Relaxed structures: amorphous SiO2/HfO2 with an oxide layer of 75% Ba and 25% Bi

Each slab has the added oxide between SiO2 below and HfO2 above. Learned potentials melted, quenched and relaxed it. DFT then relaxed only its middle, for up to 12 steps.

A slab (Ba6Bi2Hf24O105Si24), relaxed in r2SCAN:
161
Lattice="10.5 0 0 0 10.5 0 0 0 30" pbc="T T F"
O 4.412 6.795 5.43
O 7.144 5.593 5.531
O 6.762 8.245 5.569
O 9.366 8.758 5.578
O 7.743 0.365 5.763
O 1.712 7.989 5.76
Si 6.051 6.814 5.944
O 9.973 4.476 6.012
O 1.966 5.513 5.965
Si 2.872 6.86 6.15
Si 7.913 9.271 6.158
O 7.751 3.126 6.308
Si 8.308 4.665 6.334
O 5.55 1.588 6.439
Si 0.274 8.526 6.397
Si 7.18 1.645 6.638
Si 0.908 4.649 6.871
O 0.64 10.018 6.889
O 3.124 0.401 6.99
O 1.903 3.441 7.394
Si 4.538 0.977 7.557
O 5.881 6.712 7.556
O 10.245 7.582 7.597
O 8.402 5.485 7.732
O 3.268 7.054 7.728
O 7.734 9.245 7.807
Si 1.796 0.036 7.86
O 4.245 4.676 7.932
O 7.498 1.3 8.216
O 0.429 5.288 8.304
Si 4.544 6.226 8.314
Si 3.195 3.532 8.406
Si 9.655 6.299 8.382
O 5.365 10.351 8.407
O 4.045 2.17 8.515
O 1.057 1.199 8.754
Si 6.973 10.341 8.765
O 2.264 9.379 8.905
O 9.288 6.83 9.827
O 2.68 3.88 9.909
O 4.646 6.409 9.886
Si 0.592 1.107 10.306
O 7.167 10.249 10.335
O 9.722 0.294 10.533
Si 2.462 9.395 10.539
O 0.488 2.64 10.77
O 1.849 0.341 11.021
O 6.943 6.767 10.981
Si 1.701 3.635 11.179
Si 8.484 7.084 11.197
O 1.554 8.232 11.237
O 3.944 9.29 11.229
Si 5.494 6.059 11.25
Si 8.45 10.232 11.407
Ba 5.442 2.084 11.634
O 5.582 4.503 11.563
O 8.686 8.627 11.707
O 1.016 4.943 11.813
O 2.68 2.866 12.273
O 9.104 6.083 12.29
O 4.782 6.985 12.393
O 8.026 0.58 12.663
Si 4.374 8.539 12.698
Si 1.439 8.262 12.865
Si 10.485 5.548 12.956
O 0.543 9.566 13.282
O 0.488 1.992 13.476
O 0.76 6.934 13.461
O 2.92 8.401 13.506
O 5.405 9.322 13.603
Si 2.094 2.417 13.765
Si 0.75 0.472 14.093
O 2.395 0.81 14.184
O 10.215 4.636 14.202
Ba 8.097 9.257 14.733
O 2.608 3.386 14.876
O 10.283 0.365 15.352
Ba 8.925 2.635 15.547
Ba 1.386 5.522 16.018
O 7.395 0.573 16.419
O 6.875 3.976 16.542
O 7.049 7.381 16.494
Ba 4.751 8.995 16.461
Ba 4.509 2.225 16.606
Bi 5.661 5.635 16.649
O 9.987 7.676 16.604
Bi 1.159 9.206 16.641
O 2.542 7.608 17.16
O 2.942 0.196 17.297
O 3.517 4.504 17.393
Hf 8.543 7.276 17.864
O 9.158 5.347 18.247
O 8.953 2.311 18.27
Hf 7.617 0.519 18.393
O 8.584 9.22 18.483
O 5.79 10.032 18.47
O 6.573 5.624 18.565
O 0.798 9.603 18.636
O 1.208 2.286 18.727
O 6.415 2.266 18.666
O 1.239 5.622 18.651
Hf 7.75 3.878 18.826
O 4.696 7.379 18.937
Hf 2.465 3.96 19.044
O 3.728 2.391 19.124
Hf 2.655 7.185 19.144
Hf 2.486 0.525 19.244
O 3.116 9.065 19.681
O 9.218 7.356 19.943
O 9.063 0.55 20.14
Hf 10.241 2.207 20.137
O 3.513 5.417 20.056
Hf 10.316 5.661 20.148
Hf 5.434 5.927 20.244
Hf 5.106 9.275 20.188
Hf 10.026 9.285 20.164
Hf 5.308 2.03 20.339
O 9.069 3.936 20.381
O 3.988 0.519 20.632
O 6.282 4.004 20.619
O 1.189 7.388 20.645
O 6.493 0.444 20.733
O 1.042 0.527 20.733
O 1.149 3.981 20.714
O 6.325 7.625 20.807
O 5.189 2.26 22.38
O 10.443 2.259 22.356
O 5.188 5.759 22.379
O 10.442 5.758 22.356
O 5.188 9.259 22.38
O 10.442 9.258 22.356
O 2.471 2.252 22.565
O 7.716 2.261 22.564
O 2.47 5.754 22.563
O 7.715 5.759 22.564
O 2.471 9.255 22.566
O 7.713 9.26 22.566
Hf 1.357 0.504 22.844
Hf 1.357 4.003 22.841
Hf 1.356 7.504 22.841
Hf 6.601 0.51 22.861
Hf 6.601 4.009 22.862
Hf 6.601 7.508 22.861
Hf 9.193 2.258 23.944
Hf 9.193 5.757 23.943
Hf 9.192 9.258 23.944
Hf 3.936 2.253 23.963
Hf 3.935 5.753 23.961
Hf 3.937 9.253 23.963
O 5.231 0.507 24.336
O 10.484 0.508 24.311
O 5.232 4.007 24.337
O 10.487 4.005 24.312
O 5.232 7.505 24.336
O 10.486 7.509 24.311
O 2.788 0.503 24.384
O 8.045 0.511 24.379
O 2.789 4.003 24.379
O 8.047 4.01 24.38
O 2.788 7.503 24.379
O 8.046 7.508 24.378

A slab (Ba6Bi2Hf24O105Si24), relaxed in r2SCAN:
161
Lattice="10.5 0 0 0 10.5 0 0 0 30" pbc="T T F"
O 4.008 6.889 5.388
O 0.987 2.714 5.526
O 1.86 5.415 5.514
O 1.375 8.033 5.572
O 0.278 0.039 5.718
O 5.607 4.732 5.758
O 6.736 7.254 5.773
O 9.162 8.438 5.926
Si 2.464 6.873 5.985
O 5.872 1.86 6.109
Si 0.933 4.253 6.147
Si 5.41 6.345 6.082
Si 0.179 8.973 6.225
O 9.908 4.815 6.253
Si 1.073 1.298 6.378
O 6.916 9.828 6.372
O 2.594 0.757 6.599
Si 6.163 3.413 6.575
O 7.766 3.491 6.594
Si 7.649 8.38 6.564
Si 6.219 0.589 7.106
Si 8.824 4.387 7.394
O 2.664 7.051 7.605
O 1.383 4.031 7.677
O 5.21 6.527 7.681
O 4.829 0.07 7.802
O 0.377 8.959 7.823
O 0.527 1.597 7.907
Si 3.307 0.58 8.054
O 5.564 3.476 8.076
O 8.032 5.595 8.073
O 7.292 1.156 8.218
O 7.77 8.082 8.174
Si 3.836 6.4 8.532
O 9.531 3.603 8.634
O 3.392 2.081 8.676
Si 0.557 3.048 8.656
O 3.46 4.846 8.654
Si 4.21 3.451 8.94
O 2.446 10.055 9.016
Si 7.822 6.792 9.13
Si 0.602 9.799 9.316
O 9.497 10.44 9.34
Si 8.045 0.626 9.595
Bi 0.45 6.512 9.763
O 6.491 6.458 9.963
O 3.948 7.124 9.973
O 7.031 9.956 10.134
O 0.995 2.929 10.192
O 8.973 6.908 10.231
O 0.801 8.47 10.316
O 4.537 3.555 10.529
O 1.021 0.327 10.647
O 8.06 1.857 10.7
Si 5.304 6.902 10.91
Si 0.902 1.745 11.331
Si 6.252 9.825 11.541
O 0.815 5.774 11.638
O 5.573 8.295 11.635
Ba 2.928 9.443 11.669
O 5.002 0.268 11.783
O 9.186 4.085 11.86
Si 4.563 4.167 12.042
O 5.008 5.776 11.991
Si 8.696 2.513 12.093
O 10.091 1.673 12.238
O 2.11 1.905 12.394
O 3.09 4.269 12.719
Si 10.302 5.023 12.679
O 7.345 9.937 12.718
O 5.555 3.482 13.038
Bi 8.947 8.676 13.283
O 7.993 2.417 13.507
Si 2.17 3.178 13.474
O 0.712 3.932 13.583
O 9.52 6.106 13.554
Ba 5.751 1.238 14.188
Ba 7.155 5.168 14.152
O 7.499 7.866 14.553
O 2.754 2.508 14.812
O 8.947 9.809 15.136
Ba 9.342 1.927 15.847
Si 8.089 8.619 15.928
O 4.319 0.438 16.293
O 8.393 4.265 16.284
O 9.281 7.626 16.501
O 6.794 1.577 16.591
Hf 2.82 1.721 16.724
O 6.756 6.492 16.747
O 1.266 0.569 17.036
O 6.964 9.168 16.969
Hf 8.613 5.899 17.238
O 1.707 3.347 17.261
Hf 5.816 0.373 17.742
Ba 1.292 7.669 17.96
Ba 6.15 3.808 18.154
O 4.227 1.946 18.369
Hf 6.101 7.51 18.427
O 4.716 9.038 18.528
O 10.17 5.363 18.604
O 4.767 5.979 18.604
O 9.905 9.296 18.646
O 9.794 2.147 18.675
Hf 0.579 0.4 18.949
Hf 0.842 3.635 18.988
O 7.69 6.196 19.041
O 7.038 1.21 19.338
O 2.063 9.725 19.438
O 7.14 8.697 19.697
O 1.698 1.881 19.833
O 2.485 4.27 19.85
O 2.533 7.238 20.044
O 7.674 3.872 20.218
Hf 8.498 2.089 20.279
Hf 3.614 2.225 20.329
Hf 3.785 5.73 20.323
Hf 3.698 9.002 20.298
Hf 8.883 9.008 20.323
Hf 8.968 5.421 20.39
O 4.447 0.406 20.807
O 9.79 0.377 20.767
O 4.801 3.809 20.81
O 10.172 3.82 20.826
O 9.805 7.301 20.806
O 4.965 7.398 20.871
O 3.558 2.1 22.482
O 8.808 2.103 22.471
O 3.558 5.599 22.482
O 8.812 5.605 22.468
O 3.554 9.107 22.482
O 8.808 9.114 22.468
O 0.84 2.104 22.673
O 6.086 2.101 22.676
O 0.84 5.602 22.67
O 6.086 5.604 22.668
O 0.837 9.106 22.675
O 6.084 9.104 22.669
Hf 4.969 0.353 22.965
Hf 10.223 0.356 22.955
Hf 4.973 3.852 22.962
Hf 10.225 3.852 22.953
Hf 4.971 7.353 22.963
Hf 10.227 7.353 22.951
Hf 2.309 2.101 24.068
Hf 7.563 2.102 24.058
Hf 2.309 5.599 24.066
Hf 7.562 5.604 24.052
Hf 2.308 9.103 24.069
Hf 7.561 9.104 24.054
O 3.605 0.352 24.443
O 8.857 0.356 24.431
O 3.606 3.849 24.438
O 8.857 3.855 24.424
O 3.607 7.352 24.438
O 8.859 7.356 24.421
O 1.162 0.354 24.489
O 6.416 0.351 24.487
O 1.161 3.853 24.489
O 6.417 3.857 24.483
O 1.164 7.351 24.484
O 6.418 7.355 24.482

A slab (Ba6Bi2Hf24O105Si24), relaxed in r2SCAN:
161
Lattice="10.5 0 0 0 10.5 0 0 0 30" pbc="T T F"
O 7.545 0.778 5.378
O 10.329 0.141 5.495
O 1.851 8.677 5.606
O 4.796 1.503 5.722
O 2.401 5.958 5.824
O 2.276 0.732 5.872
O 6.737 3.185 5.89
Si 8.825 0.057 6.107
Si 6.364 1.635 6.135
O 4.416 7.71 6.107
O 8.548 8.969 6.102
Si 1.202 10.078 6.2
O 6.147 5.694 6.302
Si 2.773 7.508 6.26
O 2.776 3.269 6.382
Si 3.366 1.736 6.489
O 0.393 4.509 6.838
Si 2.027 4.667 6.792
Si 6.69 4.343 7.003
O 9.346 6.672 7.043
Si 5.548 6.995 7.064
Si 8.456 7.984 7.368
O 8.212 4.478 7.546
O 8.913 0.657 7.639
O 6.854 7.806 7.576
O 6.475 1.238 7.718
Si 9.656 5.201 7.654
O 0.888 9.844 7.79
O 2.497 7.604 7.859
O 3.584 1.217 8.005
O 5.593 3.934 8.145
O 2.55 5.073 8.28
O 4.798 6.534 8.424
Si 7.773 1.135 8.701
O 9.142 8.653 8.672
Si 3.217 6.475 8.77
Si 4.777 0.693 8.937
Si 0.05 9.358 9.092
O 10.115 5.268 9.201
O 4.927 9.703 9.157
O 8.263 2.522 9.325
Si 5.319 3.587 9.736
O 5.265 1.956 9.835
O 7.45 0.129 9.895
O 1.02 8.539 10.152
O 3.058 6.688 10.345
O 10.145 10.416 10.318
O 3.992 4.118 10.46
O 6.626 4.104 10.575
Si 10.457 4.895 10.729
Si 7.944 3.181 10.779
O 1.377 4.181 10.931
O 9.231 3.97 11.314
Si 0.516 9.499 11.402
Si 7.235 0.404 11.48
Si 2.827 3.789 11.582
O 10.383 6.241 11.575
O 2.785 2.17 11.721
O 3.781 8.87 11.695
O 5.659 0.242 11.834
O 7.595 1.982 11.808
Si 3.464 7.274 11.797
O 1.414 0.004 12.239
O 4.688 6.553 12.53
O 8.055 10.065 12.541
O 10.417 8.529 12.588
O 2.137 7.175 12.741
Si 4.595 9.843 12.665
Si 2.31 1.189 12.916
Si 0.534 6.991 12.855
O 3.064 4.448 13.029
O 3.655 0.417 13.443
Bi 7.173 8.034 13.402
O 5.417 9.139 13.861
O 1.486 1.787 14.117
O 0.118 6.282 14.2
Hf 4.59 5.4 14.255
O 5.561 3.767 14.408
Ba 6.457 1.262 14.528
Ba 10.021 10.436 14.62
O 6.231 6.445 14.792
Ba 8.502 5.08 14.876
O 7.972 8.904 15.039
O 8.589 2.455 15.184
Ba 1.499 3.962 15.351
O 3.628 5.424 16.194
Ba 6.57 7.934 16.943
O 10.121 0.76 17.004
Ba 5.827 3.694 16.98
O 10.088 4.013 16.954
O 7.045 1.298 17.11
Hf 8.913 2.312 17.122
O 8.543 6.368 17.162
O 2.054 3.689 18.291
Hf 2.994 5.443 18.278
O 8.033 3.897 18.415
Hf 9.609 5.408 18.399
O 0.994 9.063 18.519
O 4.846 1.82 18.564
O 1.057 6.199 18.552
O 8.125 9.418 18.622
O 5.02 9.57 18.605
O 4.706 4.664 18.812
Bi 2.958 0.443 18.94
Hf 10.012 10.43 18.88
Hf 6.522 0.529 18.957
O 8.598 1.442 19.213
O 0.804 1.319 19.513
O 3.21 7.14 19.52
O 6.423 7.244 19.688
O 9.636 6.921 19.946
Hf 1.137 7.804 19.951
Hf 1.423 3.117 20.159
Hf 4.741 3.174 20.214
Hf 8.094 8.199 20.249
Hf 4.787 8.304 20.183
Hf 8.034 3.114 20.288
O 9.995 4.037 20.405
O 3.098 1.888 20.477
O 6.422 1.852 20.456
O 2.991 9.51 20.599
O 2.944 4.423 20.7
O 9.943 9.422 20.675
O 6.496 9.629 20.726
O 6.495 4.331 20.752
O 1.228 3.13 22.33
O 4.729 3.13 22.327
O 8.231 3.131 22.325
O 1.221 8.381 22.322
O 4.73 8.38 22.322
O 8.24 8.382 22.322
O 1.228 0.408 22.517
O 4.729 0.405 22.518
O 8.231 0.408 22.514
O 1.226 5.656 22.518
O 4.727 5.654 22.519
O 8.228 5.657 22.514
Hf 2.975 4.54 22.812
Hf 6.479 4.541 22.809
Hf 9.976 4.539 22.81
Hf 2.976 9.794 22.806
Hf 6.481 9.792 22.804
Hf 9.979 9.789 22.808
Hf 1.228 1.874 23.912
Hf 4.729 1.877 23.909
Hf 8.231 1.875 23.908
Hf 1.225 7.128 23.907
Hf 4.728 7.127 23.906
Hf 8.23 7.127 23.905
O 2.978 0.728 24.333
O 6.48 0.728 24.332
O 9.978 0.724 24.335
O 2.978 3.17 24.285
O 6.48 3.169 24.28
O 9.974 3.167 24.284
O 2.977 5.981 24.334
O 6.479 5.979 24.333
O 9.975 5.976 24.334
O 2.974 8.42 24.274
O 6.481 8.42 24.274
O 9.979 8.419 24.285

A slab (Ba6Bi2Hf24O105Si24), relaxed in r2SCAN:
161
Lattice="10.5 0 0 0 10.5 0 0 0 30" pbc="T T F"
O 3.939 5.173 5.413
O 6.318 6.711 5.39
O 1.421 1.264 5.644
O 8.316 8.392 5.568
O 9.181 1.003 5.71
O 1.202 4.577 5.708
O 3.978 0.631 5.845
O 0.269 9.429 5.845
O 8.992 4.563 5.906
O 10.44 6.802 5.916
O 5.67 9.144 5.877
O 6.534 1.057 6.069
Si 5.37 5.598 6.082
Si 0.126 0.5 6.227
O 6.305 4.277 6.238
Si 6.825 8.054 6.151
Si 2.709 4.539 6.301
Si 9.786 8.22 6.275
Si 10.389 5.257 6.389
Si 5.329 0.082 6.519
Si 2.78 1.459 6.513
O 3.137 3.019 6.598
Si 7.97 1.132 6.791
Si 7.769 4.099 6.896
O 8.038 2.604 7.426
O 4.993 6.322 7.482
O 2.613 5.385 7.685
O 0.086 0.824 7.84
O 7.034 8.044 7.78
O 9.595 8.329 7.89
O 8.042 10.459 7.903
O 2.591 0.856 8.014
O 10.423 5.112 8.023
O 5.168 0.045 8.142
O 7.86 4.992 8.246
Si 3.793 6.082 8.525
Si 8.206 8.943 8.469
Si 1.27 0.757 8.941
Si 9.235 4.966 9.115
O 3.264 7.402 9.281
O 4.476 5.088 9.596
Si 5.152 0.299 9.773
O 1.087 2.087 9.844
O 9.594 3.709 10.023
O 8.147 8.874 10.03
O 1.302 9.997 9.955
O 4.245 1.581 10.247
O 9.033 6.141 10.223
O 6.641 0.584 10.331
O 9.247 1.141 10.46
O 4.602 9.389 10.46
Si 10.241 2.392 10.709
Si 3.77 8.033 10.711
Si 5.129 5.286 11.071
Si 7.868 0.935 11.342
O 6.73 5.335 11.289
Ba 1 5.822 11.498
O 4.526 6.789 11.49
O 10.296 8.446 11.509
Si 8.684 8.745 11.535
Si 1.144 9.428 11.497
O 2.407 8.311 11.567
Si 4.149 2.332 11.727
Si 8.188 5.976 11.691
O 4.594 3.933 11.775
O 7.777 2.243 12.201
O 0.132 2.729 12.227
O 7.883 7.515 12.179
O 2.636 2.347 12.267
O 8.266 10.117 12.275
O 9.19 5.345 12.72
O 4.972 1.469 12.761
O 1.141 10.322 12.775
Si 1.46 2.97 13.204
O 1.64 4.548 13.383
Bi 6.577 2.866 13.883
Ba 3.263 0.275 14.338
O 1.307 2.23 14.61
O 6.994 0.995 14.715
Ba 9.472 0.89 14.928
O 8.24 3.399 15.252
Ba 10.165 4.919 15.324
O 5.247 2.668 15.932
O 4.831 10.055 16.075
Ba 6.308 7.889 16.235
Hf 6.197 0.874 16.605
O 4.401 6.373 16.624
O 8.608 6.409 16.606
Bi 6.521 4.266 16.786
O 7.851 10.16 17.027
Ba 3.042 2.921 17.425
O 7.266 2.451 17.712
O 2.05 0.678 18.172
O 2.143 5.156 18.166
O 4.967 0.931 18.389
O 4.937 4.514 18.444
O 10.1 4.508 18.366
Hf 3.692 6.422 18.41
O 2.454 8.154 18.43
O 10.212 8.196 18.427
Hf 9.069 6.408 18.501
O 4.98 8.349 18.497
O 9.766 1.185 18.582
Hf 8.874 9.745 18.775
Hf 3.461 9.884 18.797
Hf 8.832 3.019 19.015
O 7.628 4.943 18.975
O 7.704 7.833 19.009
O 1.952 2.882 19.83
Hf 0.953 1.129 19.939
Hf 1.124 4.723 19.932
O 7.281 10.17 19.931
Hf 1.089 8.082 20.044
Hf 5.972 1.255 20.118
Hf 5.996 4.474 20.121
Hf 6.109 8.344 20.086
O 7.317 2.777 20.328
O 2.141 9.9 20.347
O 2.237 6.411 20.359
O 5.189 6.42 20.375
O 10.13 6.376 20.398
O 10.077 9.859 20.484
O 4.784 9.954 20.543
O 4.79 2.875 20.582
O 10.06 2.905 20.572
O 0.752 1.143 22.183
O 6.003 1.144 22.186
O 6.003 4.649 22.185
O 0.753 4.652 22.181
O 6.004 8.15 22.185
O 0.755 8.15 22.183
O 3.476 1.153 22.379
O 8.725 1.154 22.379
O 3.476 4.652 22.38
O 8.724 4.653 22.378
O 3.476 8.152 22.378
O 8.727 8.151 22.378
Hf 4.59 2.903 22.672
Hf 9.839 2.904 22.668
Hf 4.591 6.404 22.669
Hf 9.841 6.402 22.666
Hf 4.591 9.902 22.668
Hf 9.841 9.903 22.666
Hf 2.005 1.15 23.768
Hf 7.255 1.15 23.77
Hf 2.004 4.652 23.767
Hf 7.256 4.652 23.77
Hf 2.005 8.151 23.767
Hf 7.257 8.151 23.769
O 0.712 2.904 24.137
O 5.962 2.901 24.143
O 0.712 6.404 24.14
O 5.962 6.405 24.141
O 0.712 9.902 24.14
O 5.963 9.903 24.141
O 3.153 2.901 24.195
O 8.403 2.903 24.195
O 3.153 6.401 24.193
O 8.404 6.4 24.194
O 3.152 9.902 24.192
O 8.404 9.901 24.192

A slab (Ba6Bi2Hf24O105Si24), relaxed in r2SCAN:
161
Lattice="10.5 0 0 0 10.5 0 0 0 30" pbc="T T F"
O 1.486 5.811 5.335
O 1.448 0.438 5.629
O 2.027 2.975 5.591
O 0.643 8.482 5.692
O 9.312 0.175 6.01
O 3.98 1.221 6.006
Si 1.259 4.335 6.048
O 10.128 4.132 6.088
O 6.756 0.891 6.172
Si 1.515 7.2 6.244
Si 2.407 1.551 6.325
O 5.111 9.277 6.253
Si 0.287 9.986 6.251
O 3.102 7.544 6.458
Si 5.26 0.381 6.577
Si 8.188 0.898 6.984
Si 4.492 8.036 7.136
O 8.543 2.497 7.311
Si 9.067 4.085 7.343
O 7.865 5.227 7.265
O 5.612 6.841 7.332
O 1.867 4.511 7.552
O 0.76 6.857 7.65
O 0.387 9.993 7.874
O 2.063 1.444 7.955
Si 6.961 6.324 8.13
O 5.217 0.581 8.178
O 8.077 10.421 8.329
Si 0.943 5.465 8.472
O 10.018 4.666 8.594
O 7.754 7.709 8.563
O 4.125 8.691 8.593
Si 0.948 0.635 8.875
O 10.206 1.587 9.339
Si 7.758 9.163 9.298
Si 4.861 9.972 9.286
O 6.699 5.433 9.487
O 1.514 5.743 9.922
O 6.262 9.376 9.863
Ba 3.859 2.974 9.974
O 1.639 0.018 10.14
O 8.508 3.474 10.253
O 4.237 0.282 10.512
O 8.857 9.178 10.461
Si 9.916 2.645 10.567
O 0.892 3.354 10.605
Si 7.412 4.599 10.737
Si 1.523 4.751 11.249
O 6.092 3.862 11.376
O 2.516 8.384 11.484
O 3.044 4.559 11.643
Si 1.763 9.746 11.602
O 8.149 5.593 11.748
O 9.661 1.953 11.991
Si 9.222 9.299 12.037
Si 4.226 0.336 12.214
O 0.259 9.7 12.227
O 4.717 1.909 12.344
O 0.468 5.159 12.352
O 2.613 0.345 12.511
Si 5.825 3.026 12.819
O 8.893 7.92 12.77
O 8.288 10.405 12.776
O 7.257 2.31 13.038
O 5.054 9.752 12.972
Si 8.318 6.448 13.146
Ba 3.86 7.119 13.107
Si 8.641 1.467 13.183
O 6.938 6.559 13.903
Si 0.556 5.276 14.011
O 5.383 3.877 14.059
O 9.452 5.817 14.164
O 1.725 6.313 14.326
O 9.139 1.621 14.661
O 0.735 3.916 14.838
Ba 6.643 8.928 14.897
Ba 7.753 4.126 15.54
Ba 3.311 4.564 15.683
O 4.446 7.95 15.694
Ba 0.743 1.403 16.019
Bi 9.623 7.666 16.718
Bi 4.912 1.138 16.908
O 3.108 2.351 16.915
Si 3.458 8.013 16.949
O 8.309 9.284 16.874
O 6.46 2.535 17.041
O 8.167 6.239 16.965
O 2.466 9.331 16.962
O 2.758 6.545 17.156
O 4.105 8.258 18.497
O 6.413 0.563 18.63
O 1.269 0.886 18.642
O 1.248 4.257 18.626
O 8.963 0.93 18.705
O 8.971 4.12 18.651
O 3.869 0.827 18.799
O 3.767 4.32 18.79
O 6.508 4.433 18.771
O 6.703 7.823 18.805
O 9.311 7.793 18.792
Hf 7.574 2.563 18.909
Hf 7.704 6.03 19.04
O 1.53 7.819 19.034
Hf 7.792 9.564 18.966
Hf 2.498 2.613 19.05
Hf 2.377 5.915 19.088
Hf 2.418 9.67 19.066
Hf 10.298 0.887 20.249
Hf 10.263 4.239 20.224
Hf 5.121 4.362 20.279
Hf 5.198 7.865 20.263
Hf 5.173 0.722 20.375
O 6.196 2.515 20.386
Hf 0.017 7.828 20.397
O 0.963 2.576 20.487
O 0.917 5.947 20.534
O 0.962 9.688 20.532
O 6.204 6.108 20.561
O 3.692 6.171 20.641
O 6.303 9.553 20.603
O 3.678 2.559 20.728
O 8.89 2.57 20.73
O 8.919 6.018 20.685
O 3.709 9.568 20.722
O 8.959 9.571 20.666
O 4.814 0.821 22.402
O 10.061 0.83 22.39
O 4.818 4.323 22.399
O 10.062 4.328 22.393
O 4.818 7.815 22.405
O 10.065 7.824 22.394
O 2.287 0.816 22.586
O 7.533 0.831 22.593
O 2.287 4.315 22.587
O 7.535 4.333 22.598
O 2.291 7.814 22.593
O 7.536 7.827 22.597
Hf 3.403 2.567 22.879
Hf 8.649 2.58 22.878
Hf 3.405 6.064 22.883
Hf 8.651 6.079 22.883
Hf 3.404 9.567 22.884
Hf 8.648 9.58 22.877
Hf 0.814 0.818 23.974
Hf 6.065 0.826 23.987
Hf 0.815 4.316 23.977
Hf 6.064 4.326 23.989
Hf 0.816 7.816 23.978
Hf 6.067 7.823 23.991
O 10.021 2.576 24.35
O 10.018 9.579 24.348
O 1.963 2.564 24.4
O 4.771 2.575 24.356
O 7.214 2.577 24.409
O 1.96 6.063 24.401
O 4.768 6.067 24.364
O 7.213 6.079 24.415
O 10.019 6.074 24.356
O 1.959 9.566 24.401
O 4.768 9.573 24.363
O 7.21 9.577 24.406

A slab (Ba6Bi2Hf24O105Si24), relaxed in r2SCAN:
161
Lattice="10.5 0 0 0 10.5 0 0 0 30" pbc="T T F"
O 3.78 10.468 5.289
O 1.109 0.936 5.368
O 6.567 9.819 5.548
O 9.047 0.356 5.579
O 8.426 7.992 5.706
Si 2.573 0.771 6.049
Si 8.095 9.594 6.08
Si 10.237 1.318 6.203
O 10.096 2.97 6.213
O 6.473 6.124 6.205
Si 5.128 10.182 6.213
O 3.135 2.263 6.387
O 8.878 5.301 6.452
Si 7.968 6.648 6.562
O 5.051 3.951 6.733
O 5.435 1.147 6.895
O 4.681 8.892 7.099
Si 4.541 2.48 7.184
Si 9.962 4.317 7.176
Si 5.628 5.337 7.356
O 0.673 5.413 7.455
O 2.347 10.496 7.485
O 8.275 9.634 7.693
O 10.433 0.871 7.758
O 2.32 7.533 7.874
O 4.578 6.407 7.963
O 7.896 7.128 8.131
Si 3.906 7.888 8.112
Si 0.96 6.769 8.349
O 10.276 7.886 8.336
Si 1.273 0.52 8.589
O 9.624 3.639 8.622
O 6.603 4.826 8.554
Si 8.754 8.41 8.645
O 4.354 2.448 8.79
O 1.835 1.831 9.325
O 4.077 8.411 9.643
O 0.881 9.906 9.68
Si 8.652 3.137 9.762
O 1.117 6.228 9.834
Si 3.165 2.583 9.88
O 8.132 1.732 10.058
O 2.734 4.108 10.103
O 8.844 9.094 10.129
Si 6.689 5.042 10.193
O 8.165 4.412 10.569
O 6.708 6.53 10.79
Si 10.262 9.602 10.82
Si 2.026 5.367 10.861
O 5.589 4.134 10.957
O 3.757 1.77 11.154
O 3.269 6.383 11.235
Si 3.775 7.917 11.178
O 10.211 0.452 11.745
O 0.2 8.393 11.798
Ba 6.446 0.626 11.893
O 2.722 8.927 11.878
O 1.088 4.925 12.047
O 5.123 8.071 12.054
Si 6.342 7 12.361
Si 5.499 4.059 12.629
Si 3.497 1.953 12.789
Si 1.453 8.575 12.838
O 1.872 1.786 12.965
O 3.968 3.547 13.005
Si 0.515 0.868 13.147
O 6.585 3.006 13.146
O 5.773 5.617 13.084
O 7.444 7.767 13.17
O 4.469 0.976 13.559
O 1.053 9.899 13.739
O 1.668 7.335 13.8
O 10.012 1.542 14.159
Bi 1.566 5.141 14.188
Ba 8.517 3.577 14.923
O 10.174 5.547 14.944
Ba 9.008 8.029 15.162
Bi 3.305 7.77 16.002
O 2.004 6.08 16.178
Ba 5.529 1.455 16.324
Ba 0.568 0.896 16.587
O 5.011 6.623 16.569
O 0.482 3.511 16.702
O 3.198 0.055 16.832
O 5.042 3.92 16.798
O 8.771 10.04 16.954
Hf 0.226 5.387 17.113
O 7.788 2.701 17.159
O 9.028 6.54 17.18
Si 5.327 5.335 17.493
O 2.374 8.152 17.798
Ba 2.869 3.184 18.286
O 6.712 5.481 18.363
O 1.472 5.506 18.742
Hf 3.305 10.066 18.735
O 4.631 1.207 18.811
O 9.797 1.447 18.871
O 4.282 5.361 18.852
Hf 8.681 10.07 18.875
Hf 8.351 2.919 18.971
O 9.457 4.76 18.966
O 4.556 8.344 18.991
O 9.833 8.316 18.965
Hf 8.334 6.719 19.121
O 1.821 0.834 19.254
O 7.313 8.604 19.316
Hf 2.91 6.952 19.44
O 7.346 0.974 19.595
O 2.211 8.854 20.131
O 6.781 3.376 20.16
Hf 0.47 1.571 20.545
Hf 5.614 1.562 20.491
O 1.548 3.271 20.458
Hf 0.406 4.89 20.512
Hf 5.604 4.962 20.492
Hf 0.406 8.306 20.64
Hf 5.727 8.3 20.552
O 6.878 6.516 20.688
O 1.585 6.568 20.933
O 9.541 6.63 20.922
O 9.883 10.164 20.93
O 9.564 3.111 21
O 4.434 3.216 21.004
O 4.338 6.721 21.03
O 4.787 10.168 20.985
O 0.321 1.413 22.664
O 5.574 1.414 22.669
O 0.324 4.91 22.662
O 5.573 4.915 22.67
O 0.323 8.411 22.664
O 5.576 8.411 22.668
O 3.048 1.416 22.866
O 8.294 1.415 22.857
O 3.046 4.917 22.864
O 8.296 4.917 22.857
O 3.046 8.418 22.866
O 8.298 8.415 22.858
Hf 9.41 3.165 23.144
Hf 9.412 6.666 23.145
Hf 9.411 10.166 23.146
Hf 4.162 3.168 23.154
Hf 4.16 6.668 23.156
Hf 4.162 10.166 23.157
Hf 1.575 1.415 24.25
Hf 6.828 1.413 24.252
Hf 1.574 4.913 24.25
Hf 6.829 4.916 24.251
Hf 1.573 8.414 24.251
Hf 6.83 8.412 24.252
O 0.281 3.166 24.618
O 5.534 3.168 24.627
O 0.28 6.665 24.619
O 5.534 6.67 24.626
O 0.282 10.165 24.619
O 5.536 10.164 24.626
O 2.722 3.166 24.678
O 7.975 3.166 24.67
O 2.72 6.666 24.679
O 7.977 6.664 24.675
O 2.721 10.166 24.681
O 7.977 10.164 24.673
